Relaxed surfaces of HTiMn (P4/nmm)

Miller indices refer to the conventional cell with roughly a = 3.0 Å, c = 7.1 Å. A slab's termination, or an adsorbate's site, needn't be the most stable one. Unless it was free, the lattice is the bulk crystal's, which may come from another functional.

A (001) slab (8 H, 8 Mn and 8 Ti atoms, net moment 2 μB), relaxed in r2SCAN:
24
Lattice="3.013 0 0 0 6.026 0 0 0 29.3967" pbc="T T F"
H 2.752 1.411 7.575
H 1.698 4.424 7.575
Ti 1.16 2.477 8.412
Ti 0.277 5.49 8.412
Mn 2.186 0.934 10.278
Mn 2.264 3.947 10.278
Mn 0.728 2.446 11.739
Mn 0.71 5.459 11.739
Ti 2.225 0.942 13.498
Ti 2.226 3.955 13.498
H 0.719 0.942 14.685
H 2.225 2.449 14.686
H 0.719 3.955 14.685
H 2.226 5.462 14.686
Ti 0.717 2.448 15.873
Ti 0.721 5.461 15.873
Mn 2.234 0.94 17.632
Mn 2.217 3.953 17.632
Mn 0.757 2.441 19.093
Mn 0.68 5.454 19.093
Ti 2.666 0.97 20.959
Ti 1.784 3.983 20.959
H 0.192 2.917 21.796
H 1.245 5.93 21.796

A (001) slab (4 H, 4 Mn and 4 Ti atoms, net moment 0.3 μB), relaxed in r2SCAN with the first 5 atoms held:
12
Lattice="3.013 0 0 0 3.013 0 0 0 28.2131" pbc="T T F"
Mn 0.753 0.753 11.768
Ti 2.26 2.26 13.515
H 2.26 0.753 14.698
H 0.753 2.26 14.698
Ti 0.753 0.753 15.882
H 2.26 0.753 7.394
H 0.753 2.26 7.394
Ti 0.753 0.753 8.362
Mn 2.26 2.26 10.314
Mn 2.26 2.26 17.625
Mn 0.753 0.753 19.108
Ti 2.26 2.26 20.786
